Relaxed structures from a DFT study of rutile TiO2 with 1 Sn for Ti in 8 formula units; (001) film at -2% biaxial strain

They can include metastable forms, forms that only their symmetry keeps from distorting, and reference structures, such as a clean host or a free molecule. Many lattices were held, and may come from another functional. Learned potentials proposed many of the starting structures, and made any amorphous part.

A crystal, started in the rutile structure (SnTi7O16), relaxed in PBEsol while clamped as a (001) film:
{"group": "C2/m", "cell": {"a": 13.663, "b": 6.392, "c": 6.422, "beta": 118.03}, "sites": [["O", "4i", 0.0001, 0.5, 0.3123], ["O", "4i", 0.0006, 0, 0.1953], ["O", "4i", 0.2485, 0.5, 0.9457], ["O", "4i", 0.2488, 0.5, 0.5543], ["O", "8j", 0.1236, 0.1948, 0.6236], ["O", "8j", 0.1324, 0.2985, 0.1322], ["Sn", "2b", 0, 0.5, 0], ["Ti", "2c", 0, 0, 0.5], ["Ti", "4i", 0.125, 0, 0.1138], ["Ti", "4i", 0.1275, 0.5, 0.634], ["Ti", "4i", 0.2449, 0, 0.7337]]}

A crystal, started in the rutile structure (SnTi7O16), relaxed in r2SCAN+rVV10 while clamped as a (001) film:
{"group": "Immm", "cell": {"a": 6.381, "b": 6.397, "c": 12.098}, "sites": [["O", "4g", 0, 0.1884, 0], ["O", "4h", 0, 0.195, 0.5], ["O", "8l", 0, 0.1961, 0.2488], ["O", "8m", 0.195, 0.5, 0.3762], ["O", "8m", 0.2011, 0.5, 0.1317], ["Sn", "2d", 0, 0.5, 0], ["Ti", "2b", 0, 0.5, 0.5], ["Ti", "4i", 0, 0, 0.1273], ["Ti", "4i", 0, 0, 0.3748], ["Ti", "4j", 0, 0.5, 0.2547]]}

A crystal, started in the rutile structure (SnTi7O16), relaxed in LDA while clamped as a (001) film:
{"group": "Immm", "cell": {"a": 6.343, "b": 6.344, "c": 11.987}, "sites": [["O", "4e", 0.1949, 0, 0], ["O", "4f", 0.1878, 0, 0.5], ["O", "8l", 0, 0.2984, 0.1325], ["O", "8l", 0, 0.3048, 0.3764], ["O", "8m", 0.1963, 0, 0.2512], ["Sn", "2d", 0, 0.5, 0], ["Ti", "2b", 0, 0.5, 0.5], ["Ti", "4i", 0, 0, 0.125], ["Ti", "4i", 0, 0, 0.3723], ["Ti", "4j", 0, 0.5, 0.2553]]}
